Relaxed structures from a DFT study of an O vacancy holding one H in amorphous Ga-Zn oxide (Ga:Zn = 2:1)

They can include metastable forms and reference structures, such as a clean host or a free molecule. Learned potentials proposed many of the starting structures, and made any amorphous part.

A periodic cell (Ga48HO95Zn24, charge -1), relaxed in HSE06:
168
Lattice="12.7882 0 0 0 12.7882 0 0 0 12.7882" pbc="T T T"
Ga 10.472 10.467 0.033
O 12.489 1.549 0.06
Ga 2.288 7.641 0.118
O 8.793 6.644 0.223
O 8.562 10.373 0.155
Ga 5.831 3.593 0.303
O 6.002 5.418 0.415
O 7.308 2.514 0.553
O 0.87 6.516 0.559
O 11.127 12.099 0.712
Zn 4.942 9.082 0.83
O 3.538 0.621 0.886
Ga 11.939 3.236 0.908
Zn 7.068 7.101 0.936
Ga 0.095 12.778 0.945
O 11.286 5.077 0.991
Zn 1.92 4.808 1.192
O 4.035 7.352 1.157
O 11.156 9.23 1.177
O 7.902 0.139 1.334
O 1.648 9.029 1.254
Ga 9.806 5.925 1.549
Ga 4.343 11.841 1.49
Zn 9.876 0.561 1.563
Zn 12.685 8.078 1.58
O 5.829 10.718 1.596
Ga 7.6 11.107 1.584
O 10.466 2.41 1.817
O 0.727 3.477 1.849
O 5.223 2.941 1.941
Ga 6.762 1.595 2.117
Ga 3.91 1.749 2.298
O 8.575 4.79 2.348
O 5.34 0.46 2.701
Zn 9.899 9.109 2.674
O 0.456 12.617 2.741
O 2.557 5.707 2.774
O 6.977 7.484 2.834
Ga 9.302 3.248 2.913
Ga 4.125 6.679 2.93
O 10.094 7.157 2.878
Zn 2.474 9.441 2.918
O 3.252 11.363 2.902
O 8.527 10.416 3.007
Zn 6.95 5.481 3.128
O 0.168 7.374 3.44
O 10.185 12.639 3.401
O 7.85 2.248 3.492
O 2.728 2.064 3.626
O 3.923 8.428 3.611
Zn 0.883 3.061 3.703
O 5.175 5.495 3.826
Ga 1.818 11.957 3.887
Ga 11.873 0.094 4.003
Ga 1.392 6.141 4.084
Ga 11.321 7.311 4.239
O 1.247 10.229 4.168
O 12.266 1.844 4.363
Ga 8.953 11.613 4.357
Zn 5.545 12.379 4.429
O 10.959 9.128 4.487
Ga 7.558 7.863 4.617
O 9.831 3.569 4.694
O 7.474 12.669 4.657
O 0.452 4.715 4.779
O 7.703 5.876 4.999
Ga 12.518 9.949 5.14
Ga 8.155 1.484 5.191
Ga 4.561 9.005 5.198
O 5.306 10.702 5.311
Ga 3.113 1.666 5.409
O 2.555 6.632 5.411
O 12.22 11.774 5.425
O 1.968 0.16 5.455
Ga 9.303 5.184 5.468
O 10.937 6.09 5.537
O 4.852 1.084 5.619
Ga 11.07 2.396 5.588
Zn 5.689 5.824 5.688
O 5.88 7.821 5.734
O 9.811 1.082 5.928
Zn 9.287 9.079 5.964
O 9.463 11.051 5.995
Zn 2.915 4.958 6.338
O 2.56 3.075 6.378
O 0.094 8.699 6.422
Ga 12.398 5.108 6.451
O 7.377 2.357 6.654
O 3.59 9.013 6.79
O 11.725 3.427 6.896
Zn 1.865 7.604 6.95
Ga 0.871 12.709 7.04
Ga 5.883 1.306 7.132
Ga 5.599 11.021 7.109
Ga 10.46 12.327 7.073
O 4.729 5.128 7.176
O 12.031 0.818 7.286
O 9.033 4.901 7.26
O 1.221 5.522 7.436
O 9.364 7.864 7.63
O 6.636 12.457 7.551
O 1.216 11.038 7.721
Zn 5.114 7.96 7.811
O 3.977 11.646 7.781
H 6.089 9.735 7.872
O 11.356 10.935 7.918
Ga 8.361 3.358 7.97
Ga 12.702 9.605 8.041
Ga 2.82 10.179 8.06
O 2.007 0.925 8.219
O 11.647 5.794 8.179
Zn 2.12 2.871 8.266
Ga 9.918 6.232 8.276
Ga 11.757 2.274 8.477
O 4.845 1.687 8.582
O 1.542 8.681 8.626
O 3.57 7.073 8.732
Ga 3.611 0.318 8.848
O 9.849 2.584 8.78
O 6.685 7.415 8.781
O 9.554 12.583 8.768
Ga 8.143 8.471 8.885
O 8.552 10.244 8.896
Ga 4.271 5.399 8.952
Ga 0.394 5.261 9.091
O 0.362 3.387 9.22
O 7.118 3.763 9.189
Zn 7.555 11.915 9.217
O 11.547 8.94 9.356
Ga 10.351 10.448 9.388
O 3.095 4.08 9.475
Zn 7.087 5.665 9.679
O 3.678 9.763 9.746
Ga 9.299 1.219 9.886
O 9.062 5.98 9.913
Zn 6.063 2.363 10.016
Ga 2.723 8.149 10.041
O 12.019 1.287 10.095
O 7.432 0.928 10.264
O 5.315 5.492 10.48
O 0.655 6.203 10.575
Zn 12.581 8.055 10.632
O 3.802 12.525 10.575
O 8.646 8.518 10.754
O 6.399 10.826 10.787
Ga 4.559 10.875 10.932
Ga 0.283 2.43 11.077
O 10.787 11.003 11.103
Ga 3.349 3.499 11.208
O 2.092 2.171 11.274
Ga 9.495 7.003 11.383
O 1.44 8.76 11.424
Zn 11.306 0.103 11.465
O 3.51 7.385 11.54
O 5.033 2.816 11.599
O 9.688 1.145 11.66
Ga 7.422 9.56 11.662
O 11.255 7.123 11.764
O 12.41 3.904 11.93
Zn 2.633 0.465 11.968
Ga 4.625 6.072 12.149
Zn 7.867 1.079 12.217
Ga 12.388 5.722 12.191
O 6.324 8.386 12.496
Zn 1.825 10.315 12.509
O 1.158 12.044 12.471
O 3.278 4.739 12.565
O 3.865 10.606 12.692

A periodic cell (Ga48O96Zn24), relaxed in r2SCAN:
168
Lattice="12.7882 0 0 0 12.7882 0 0 0 12.7882" pbc="T T T"
O 12.432 1.518 0.044
Ga 2.192 7.633 0.117
O 8.523 10.189 0.116
Ga 10.465 10.381 0.077
Ga 5.663 3.416 0.183
O 8.774 6.594 0.152
O 6.001 5.273 0.408
O 7.078 2.27 0.552
O 0.8 6.483 0.587
O 3.621 0.711 0.849
Zn 7.017 7.001 0.773
Zn 4.895 9.095 0.836
O 11.162 12.002 0.768
Ga 11.914 3.216 0.894
O 11.199 5.028 0.967
Ga 0.1 12.776 0.959
Zn 1.896 4.763 1.144
O 3.944 7.371 1.1
O 10.947 9.056 1.233
O 1.55 9.026 1.277
O 7.992 12.769 1.293
Ga 4.32 11.868 1.442
Zn 9.937 0.509 1.537
Ga 9.695 5.841 1.533
Zn 12.576 8.073 1.615
O 5.792 10.719 1.591
Ga 7.591 10.955 1.557
O 10.418 2.385 1.775
O 0.709 3.45 1.836
O 5.073 3.216 1.958
Ga 6.936 1.299 2.149
Ga 3.956 1.81 2.313
O 8.378 4.706 2.259
Zn 6.422 4.622 2.449
Zn 9.335 8.684 2.43
O 7.443 7.873 2.45
O 5.352 0.516 2.704
O 2.545 5.619 2.779
O 0.462 12.656 2.752
Ga 9.276 3.254 2.875
Ga 3.958 6.768 2.877
Zn 2.439 9.497 2.894
O 3.254 11.416 2.88
O 10.054 6.949 2.975
O 8.528 10.353 2.999
O 5.504 5.969 3.391
O 10.157 12.674 3.405
O 7.828 2.248 3.473
O 0.157 7.411 3.47
O 2.741 2.054 3.63
O 3.916 8.504 3.575
Zn 0.903 3.055 3.692
Ga 1.832 12.014 3.881
Ga 11.854 0.11 3.994
Ga 6.84 7.149 3.987
Ga 1.349 6.112 4.08
O 1.249 10.283 4.171
O 12.279 1.857 4.346
Ga 11.293 7.36 4.267
Ga 8.959 11.55 4.3
Zn 5.515 12.345 4.421
O 7.464 12.659 4.509
O 9.864 3.647 4.603
O 10.885 9.11 4.703
O 0.408 4.694 4.759
O 7.715 5.936 5.084
Ga 12.534 9.937 5.133
Ga 8.173 1.421 5.17
Ga 4.566 8.985 5.227
O 2.615 6.606 5.328
O 5.286 10.7 5.335
Ga 3.142 1.687 5.425
Ga 9.332 5.24 5.413
O 12.146 11.767 5.415
O 1.985 0.177 5.471
Ga 11.066 2.481 5.519
O 6.002 7.872 5.461
O 4.871 1.058 5.606
O 10.953 6.132 5.585
O 9.849 1.135 5.912
O 9.329 11.162 6.013
Zn 3.132 5.013 6.297
O 2.641 3.148 6.351
O 0.19 8.673 6.399
Ga 12.41 5.131 6.454
Zn 9.978 9.388 6.519
O 7.401 2.323 6.617
Zn 6.398 6.228 6.613
O 3.558 8.965 6.786
O 11.73 3.433 6.887
Zn 1.905 7.563 6.902
Ga 10.562 12.331 6.966
Ga 5.92 1.272 7.113
Ga 5.669 10.997 7.112
Ga 0.94 12.728 7.065
O 9.019 4.893 7.212
O 4.878 5.15 7.204
O 12.087 0.771 7.3
O 1.25 5.545 7.415
O 9.281 7.915 7.576
O 11.21 10.635 7.618
O 6.7 12.435 7.562
O 1.195 11.05 7.791
O 4.018 11.585 7.82
Ga 8.399 3.318 7.936
O 6.269 9.549 8.041
Ga 12.743 9.551 8.038
Ga 2.816 10.152 8.064
O 2.06 0.971 8.188
Zn 2.116 2.933 8.21
O 11.639 5.857 8.162
Ga 9.882 6.265 8.232
Zn 4.991 8.15 8.236
Ga 11.765 2.257 8.449
O 6.745 7.014 8.411
O 4.866 1.657 8.553
O 1.55 8.648 8.617
Ga 7.853 8.585 8.646
O 9.854 2.486 8.732
Ga 3.633 0.3 8.836
O 3.55 7.024 8.78
O 9.89 12.469 8.802
Ga 4.358 5.381 8.961
Ga 0.39 5.302 9.072
O 8.594 10.256 9.085
O 0.361 3.407 9.197
O 7.155 3.67 9.183
Zn 7.422 11.777 9.311
O 3.103 4.108 9.436
O 11.581 9.034 9.393
Ga 10.384 10.57 9.39
Zn 7.169 5.554 9.716
Ga 9.368 1.097 9.849
O 3.689 9.653 9.757
O 9.136 5.816 9.874
Zn 6.111 2.259 9.956
O 12.004 1.282 10.089
Ga 2.616 8.073 10.066
O 7.481 0.808 10.197
O 5.381 5.502 10.519
O 0.628 6.236 10.576
O 8.268 8.241 10.581
O 3.765 12.489 10.565
Zn 12.522 8.074 10.667
Ga 4.5 10.835 10.937
O 6.344 10.834 10.876
Ga 0.26 2.442 11.042
Ga 3.298 3.476 11.14
O 2.059 2.149 11.239
O 10.836 10.979 11.166
Ga 9.427 6.965 11.278
O 1.391 8.775 11.447
Zn 11.34 0.082 11.502
O 4.966 2.697 11.459
O 3.356 7.223 11.52
Ga 7.339 9.446 11.601
O 9.678 1.081 11.657
O 11.182 7.131 11.728
O 12.435 3.909 11.937
Zn 2.647 0.482 11.966
Zn 7.856 0.964 12.165
Ga 12.315 5.726 12.186
Ga 4.599 6.049 12.158
O 6.155 8.304 12.425
Zn 1.767 10.317 12.537
O 1.193 12.07 12.498
O 3.325 4.631 12.581
O 3.807 10.608 12.708

A periodic cell (Ga48HO95Zn24, charge +1), relaxed in r2SCAN:
168
Lattice="12.7882 0 0 0 12.7882 0 0 0 12.7882" pbc="T T T"
O 12.43 1.558 0.04
Ga 10.458 10.373 0.039
Ga 2.224 7.657 0.148
Ga 5.625 3.429 0.202
O 8.825 6.477 0.175
O 8.519 10.214 0.199
O 5.968 5.28 0.395
O 7.023 2.281 0.598
O 0.826 6.462 0.571
O 11.191 11.984 0.673
Zn 7.024 6.908 0.778
Ga 0.096 0.02 0.944
O 3.644 0.715 0.859
Zn 4.916 9.06 0.86
Ga 11.853 3.145 1.034
O 3.956 7.359 1.113
Zn 1.939 4.704 1.155
O 10.915 9.027 1.174
O 1.519 9.019 1.297
O 7.943 12.738 1.305
Ga 4.303 11.873 1.48
Zn 9.875 0.327 1.563
Zn 12.55 8.069 1.61
O 5.75 10.693 1.598
Ga 7.535 10.954 1.633
Ga 9.565 5.838 1.709
O 0.724 3.422 1.825
O 10.818 4.547 1.817
O 10.449 2.096 1.859
O 4.956 3.271 1.955
Ga 6.965 1.297 2.194
Ga 3.959 1.792 2.34
O 8.226 4.729 2.421
O 7.422 7.834 2.418
Zn 9.306 8.73 2.431
Zn 6.33 4.562 2.556
O 5.364 0.519 2.736
O 0.422 12.691 2.747
Ga 9.448 3.344 2.77
O 2.532 5.615 2.751
Ga 3.928 6.78 2.92
Zn 2.387 9.538 2.923
O 3.197 11.445 2.886
O 10.02 7.04 3.012
O 8.396 10.294 3.093
O 7.933 2.26 3.418
O 10.166 12.43 3.385
O 5.466 5.98 3.459
O 0.126 7.392 3.46
O 3.889 8.543 3.529
O 2.691 1.986 3.623
Zn 0.89 3.024 3.68
Ga 1.806 12.088 3.894
Ga 11.798 0.13 3.967
Ga 1.327 6.082 4.043
Ga 6.816 7.173 3.992
O 1.172 10.358 4.155
Ga 11.282 7.35 4.298
O 12.263 1.852 4.365
Ga 8.893 11.508 4.353
Zn 5.524 12.366 4.504
O 7.482 12.696 4.534
O 9.806 3.605 4.644
O 0.411 4.66 4.747
O 10.858 9.114 4.717
Ga 8.238 1.492 5.099
Ga 12.503 9.959 5.136
O 7.741 6.083 5.185
O 2.632 6.602 5.243
Ga 4.487 9.049 5.199
Ga 3.11 1.715 5.426
Ga 9.298 5.221 5.41
O 5.951 7.95 5.445
O 5.204 10.738 5.373
O 12.028 11.775 5.421
O 1.943 0.207 5.522
O 4.854 1.161 5.54
Ga 11.061 2.502 5.535
O 10.954 6.088 5.589
O 9.905 1.07 5.851
O 9.24 11.101 6.1
Zn 3.171 5.043 6.265
O 2.65 3.18 6.366
Ga 12.439 5.096 6.432
O 0.132 8.674 6.395
Zn 10.028 9.28 6.524
O 7.436 2.263 6.616
Zn 6.338 6.385 6.632
O 3.281 9.081 6.607
Zn 1.892 7.626 6.785
O 11.748 3.408 6.927
Ga 10.753 12.316 6.865
Ga 5.883 1.284 7.051
O 9.056 4.819 7.22
O 4.898 5.237 7.215
Ga 1.009 12.781 7.174
O 1.317 5.576 7.336
Ga 5.481 10.793 7.254
O 12.126 0.765 7.374
O 6.508 12.364 7.385
O 9.434 7.767 7.579
O 11.181 10.599 7.629
Zn 8.155 11.607 7.728
O 1.101 11.071 7.843
O 3.864 11.666 7.793
Ga 8.386 3.266 7.937
Ga 2.733 10.184 8.026
Ga 12.72 9.52 8.053
Zn 2.146 2.974 8.228
O 11.742 5.813 8.174
Ga 9.988 6.109 8.218
O 2.06 1.035 8.303
Zn 5.188 8.559 8.281
O 4.869 1.698 8.513
Ga 11.74 2.254 8.516
O 6.753 7.218 8.491
O 1.523 8.64 8.626
O 9.8 2.376 8.74
O 9.735 12.407 8.656
O 3.761 7.285 8.766
Ga 8.187 8.309 8.84
Ga 3.661 0.345 8.872
Ga 4.34 5.56 8.942
O 8.545 10.097 8.858
Ga 0.544 5.292 9
O 7.158 3.662 9.19
O 0.351 3.439 9.265
O 3.048 4.279 9.41
O 11.525 8.968 9.391
Ga 10.33 10.487 9.368
Zn 7.135 5.517 9.721
Ga 9.142 0.975 9.803
O 9.091 5.915 9.849
O 3.613 9.784 9.778
Zn 6.088 2.243 9.969
O 12.035 1.302 10.13
Ga 2.65 8.135 10.052
O 7.323 0.749 10.284
O 5.369 5.559 10.5
O 0.83 6.29 10.464
H 6.709 11.607 10.632
O 3.831 12.611 10.628
Zn 12.541 8.16 10.702
O 8.577 8.359 10.729
O 6.294 10.794 11.003
Ga 4.364 10.905 11.005
Ga 0.2 2.504 11.139
Ga 3.288 3.576 11.094
O 10.719 10.979 11.103
O 2.021 2.283 11.309
O 4.93 2.773 11.443
Ga 9.551 6.874 11.355
Zn 11.287 0.105 11.475
O 3.397 7.332 11.527
O 1.382 8.804 11.472
O 9.611 1.026 11.573
O 11.315 7 11.737
Ga 7.426 9.404 11.712
Zn 2.636 0.603 11.994
Ga 12.643 5.739 11.954
O 12.235 3.983 12.065
Zn 7.823 1.036 12.189
Ga 4.596 6.096 12.157
O 6.199 8.274 12.412
O 3.276 4.729 12.53
O 1.225 12.119 12.503
Zn 1.724 10.344 12.591
O 3.776 10.591 12.749

A periodic cell (Ga48HO95Zn24, charge +1), relaxed in HSE06:
168
Lattice="12.7882 0 0 0 12.7882 0 0 0 12.7882" pbc="T T T"
O 12.429 1.556 0.044
Ga 10.454 10.388 0.037
Ga 2.217 7.655 0.142
Ga 5.628 3.433 0.204
O 8.819 6.461 0.173
O 8.516 10.23 0.195
O 5.951 5.283 0.393
O 7.025 2.29 0.597
O 0.822 6.461 0.558
O 11.188 11.989 0.678
Zn 7.019 6.911 0.768
Zn 4.914 9.073 0.828
O 3.653 0.714 0.864
Ga 0.09 0.021 0.951
Ga 11.845 3.142 1.033
O 3.947 7.379 1.109
Zn 1.927 4.72 1.165
O 10.915 9.039 1.159
O 1.518 9.016 1.291
O 7.944 12.746 1.306
Ga 4.299 11.873 1.482
Zn 9.876 0.325 1.587
Zn 12.549 8.079 1.615
O 5.75 10.706 1.586
Ga 7.532 10.966 1.628
Ga 9.546 5.829 1.714
O 0.708 3.431 1.825
O 10.792 4.536 1.803
O 10.448 2.096 1.865
O 4.966 3.258 1.953
Ga 6.964 1.304 2.186
Ga 3.966 1.786 2.343
O 8.217 4.72 2.429
O 7.433 7.816 2.422
Zn 9.304 8.73 2.412
Zn 6.318 4.557 2.572
O 5.372 0.523 2.736
Ga 9.446 3.341 2.77
O 2.531 5.637 2.755
O 0.417 12.694 2.752
Ga 3.93 6.794 2.904
Zn 2.382 9.54 2.922
O 3.186 11.45 2.88
O 10.034 7.043 2.989
O 8.399 10.301 3.08
O 7.939 2.246 3.417
O 5.461 5.991 3.449
O 10.172 12.421 3.398
O 0.119 7.385 3.462
O 3.87 8.537 3.548
O 2.703 1.996 3.623
Zn 0.88 3.021 3.676
Ga 1.798 12.082 3.894
Ga 11.8 0.126 3.976
Ga 1.326 6.087 4.05
Ga 6.818 7.166 3.991
O 1.158 10.36 4.146
Ga 11.275 7.338 4.291
O 12.256 1.847 4.369
Ga 8.895 11.499 4.354
Zn 5.537 12.367 4.509
O 7.492 12.688 4.542
O 9.801 3.6 4.644
O 0.415 4.663 4.746
O 10.871 9.096 4.731
Ga 8.242 1.483 5.097
Ga 12.503 9.957 5.141
O 7.743 6.075 5.18
Ga 4.492 9.045 5.204
O 2.61 6.599 5.261
Ga 3.113 1.713 5.421
Ga 9.295 5.211 5.414
O 5.956 7.948 5.436
O 5.201 10.733 5.371
O 12.028 11.771 5.423
O 1.941 0.21 5.516
O 4.852 1.153 5.546
Ga 11.055 2.498 5.532
O 10.951 6.074 5.576
O 9.907 1.066 5.849
O 9.25 11.094 6.096
Zn 3.172 5.041 6.265
O 2.662 3.175 6.361
Ga 12.436 5.083 6.428
O 0.141 8.7 6.413
Zn 10.046 9.276 6.536
O 7.438 2.251 6.612
Zn 6.34 6.387 6.631
O 3.287 9.088 6.609
Zn 1.887 7.64 6.789
O 11.745 3.398 6.921
Ga 10.756 12.315 6.866
Ga 5.89 1.268 7.049
O 9.049 4.811 7.22
O 4.892 5.251 7.223
Ga 5.479 10.793 7.248
Ga 1.016 12.787 7.174
O 1.3 5.561 7.343
O 12.13 0.759 7.377
O 6.518 12.352 7.378
O 9.448 7.76 7.594
O 11.186 10.608 7.634
Zn 8.164 11.588 7.722
O 1.118 11.084 7.85
O 3.869 11.666 7.8
Ga 8.383 3.257 7.931
Ga 2.743 10.184 8.027
Ga 12.738 9.548 8.064
Zn 2.144 2.982 8.221
O 11.726 5.795 8.165
Ga 9.978 6.096 8.221
O 2.07 1.04 8.293
Zn 5.204 8.553 8.294
O 4.884 1.679 8.509
Ga 11.737 2.248 8.515
O 6.77 7.217 8.49
O 1.537 8.654 8.634
O 9.796 2.369 8.73
O 9.731 12.407 8.654
O 3.768 7.29 8.78
Ga 8.203 8.301 8.848
Ga 3.661 0.346 8.868
Ga 4.33 5.562 8.946
O 8.562 10.086 8.862
Ga 0.519 5.282 8.996
O 7.164 3.656 9.184
O 0.344 3.435 9.262
O 3.059 4.268 9.415
O 11.556 9.008 9.404
Ga 10.338 10.499 9.37
Zn 7.133 5.509 9.716
Ga 9.139 0.975 9.797
O 3.622 9.796 9.784
O 9.088 5.92 9.853
Zn 6.084 2.243 9.967
O 12.037 1.306 10.129
Ga 2.668 8.153 10.057
O 7.329 0.756 10.291
O 5.366 5.562 10.496
O 0.802 6.272 10.46
H 6.712 11.622 10.642
O 3.822 12.615 10.623
Zn 12.553 8.134 10.686
O 8.574 8.356 10.736
O 6.299 10.805 10.997
Ga 4.372 10.921 11
Ga 0.195 2.503 11.141
Ga 3.283 3.569 11.099
O 10.708 10.993 11.107
O 2.013 2.285 11.316
O 4.931 2.785 11.447
Ga 9.545 6.87 11.361
Zn 11.283 0.117 11.481
O 3.392 7.322 11.529
O 1.391 8.798 11.469
O 9.616 1.047 11.558
O 11.307 6.994 11.728
Ga 7.434 9.417 11.708
Zn 2.63 0.601 12.001
Ga 12.627 5.733 11.955
O 12.23 3.978 12.066
Ga 4.581 6.078 12.145
Zn 7.839 1.053 12.188
O 6.214 8.291 12.411
O 3.267 4.723 12.53
O 1.224 12.116 12.524
Zn 1.728 10.341 12.585
O 3.781 10.603 12.739

A periodic cell (Ga48HO95Zn24, charge +1), relaxed in r2SCAN:
168
Lattice="12.7882 0 0 0 12.7882 0 0 0 12.7882" pbc="T T T"
O 12.467 1.576 0.052
Ga 2.278 7.678 0.123
Ga 10.479 10.416 0.055
Ga 5.639 3.435 0.201
O 8.884 6.464 0.172
O 8.541 10.233 0.21
O 6.002 5.292 0.363
O 7.006 2.255 0.584
O 0.888 6.482 0.555
Zn 7.082 6.922 0.704
O 11.225 12.006 0.737
O 3.655 0.743 0.846
Zn 4.961 9.083 0.828
Ga 0.14 0.033 0.964
Ga 11.891 3.181 1.054
Zn 1.983 4.72 1.142
O 4.005 7.37 1.107
O 10.949 9.044 1.163
O 1.575 9.041 1.268
O 7.989 12.761 1.311
Ga 4.323 11.891 1.443
Zn 9.919 0.365 1.609
Zn 12.604 8.119 1.585
O 5.78 10.722 1.588
Ga 7.566 10.977 1.639
Ga 9.613 5.866 1.724
O 10.462 2.152 1.843
O 0.769 3.444 1.836
O 4.961 3.321 1.95
O 10.88 4.598 1.858
Ga 7 1.304 2.208
Ga 3.978 1.819 2.331
O 7.413 7.909 2.337
O 8.246 4.748 2.365
Zn 9.355 8.791 2.4
Zn 6.358 4.59 2.555
O 5.378 0.552 2.722
O 2.562 5.644 2.742
Ga 9.466 3.378 2.775
O 0.466 12.723 2.763
Ga 3.96 6.801 2.913
Zn 2.439 9.544 2.899
O 3.242 11.45 2.875
O 9.956 7.079 3.058
O 8.433 10.326 3.1
O 7.933 2.317 3.422
O 0.106 7.406 3.424
O 10.21 12.491 3.425
O 3.94 8.557 3.532
O 2.748 2.037 3.645
O 5.484 5.981 3.566
Zn 0.931 3.04 3.7
Ga 6.905 7.268 3.92
Ga 1.831 12.06 3.884
Ga 11.854 0.142 4.014
Ga 1.324 6.122 4.003
O 1.195 10.331 4.125
Ga 11.275 7.415 4.293
O 12.283 1.886 4.368
Ga 8.925 11.547 4.369
Zn 5.539 12.372 4.462
O 7.49 12.736 4.47
O 9.835 3.65 4.636
O 0.427 4.706 4.741
O 10.878 9.169 4.718
O 7.69 5.996 5.043
Ga 8.217 1.515 5.103
Ga 12.521 10.009 5.147
O 2.621 6.618 5.232
Ga 4.546 9.08 5.197
Ga 3.141 1.678 5.442
Ga 9.293 5.251 5.389
O 5.973 7.898 5.423
O 5.346 10.73 5.351
O 1.974 0.184 5.499
Ga 11.072 2.522 5.535
O 12.152 11.829 5.472
O 4.884 1.108 5.586
O 10.929 6.152 5.588
O 9.87 1.15 5.883
Zn 5.845 5.961 5.885
O 9.295 11.182 6.08
Zn 2.94 4.989 6.252
O 2.568 3.118 6.365
Ga 12.408 5.154 6.405
O 0.139 8.714 6.401
Zn 9.994 9.425 6.533
O 7.403 2.296 6.61
O 3.324 9.099 6.584
Zn 1.887 7.686 6.748
O 11.754 3.47 6.903
Ga 10.556 12.38 6.963
Ga 5.929 1.198 7.1
O 4.766 5.12 7.114
Ga 0.913 12.766 7.086
O 9.006 4.902 7.204
Ga 5.637 10.814 7.229
O 1.279 5.622 7.318
O 12.068 0.817 7.353
H 7.071 7.23 7.608
O 9.418 7.876 7.614
O 11.198 10.676 7.646
O 6.643 12.348 7.575
O 3.944 11.664 7.738
O 1.127 11.09 7.832
Ga 8.384 3.302 7.894
Ga 2.768 10.228 7.987
Ga 12.726 9.569 8.061
O 11.715 5.863 8.168
Ga 9.963 6.178 8.202
O 2.025 0.991 8.254
Zn 2.156 2.925 8.255
Zn 5.129 8.659 8.272
O 4.866 1.673 8.521
Ga 11.78 2.314 8.484
O 6.86 7.377 8.547
O 1.554 8.658 8.601
O 9.851 2.532 8.727
O 3.816 7.274 8.724
Ga 3.63 0.315 8.83
O 9.84 12.514 8.805
Ga 4.377 5.546 8.879
Ga 0.515 5.326 8.98
Ga 8.335 8.502 8.969
O 8.564 10.284 9.017
O 7.171 3.672 9.174
O 0.382 3.474 9.252
Zn 7.392 11.833 9.311
O 3.109 4.261 9.377
O 11.538 9.068 9.422
Ga 10.38 10.685 9.384
O 3.682 9.775 9.722
Zn 7.23 5.465 9.836
Ga 9.353 1.156 9.859
Zn 6.088 2.259 9.937
O 9.12 5.956 9.866
Ga 2.691 8.146 10.014
O 11.975 1.391 10.144
O 7.468 0.837 10.209
O 5.43 5.603 10.435
O 0.862 6.311 10.437
O 3.828 12.574 10.584
Zn 12.577 8.216 10.686
O 8.616 8.391 10.813
O 6.371 10.783 10.835
Ga 4.514 10.898 10.95
Ga 0.216 2.532 11.148
Ga 3.31 3.575 11.073
O 10.79 11.06 11.153
O 2.04 2.282 11.271
O 4.963 2.793 11.425
Ga 9.613 6.915 11.374
O 1.44 8.819 11.445
Zn 11.316 0.165 11.548
O 3.445 7.343 11.497
O 9.654 1.15 11.66
O 11.375 7.038 11.736
Ga 7.393 9.494 11.694
Ga 12.698 5.771 11.943
Zn 2.673 0.591 11.956
O 12.281 4.016 12.081
Ga 4.642 6.109 12.115
Zn 7.851 1.01 12.196
O 6.227 8.273 12.388
O 3.315 4.742 12.499
Zn 1.802 10.37 12.536
O 1.253 12.133 12.509
O 3.838 10.614 12.704
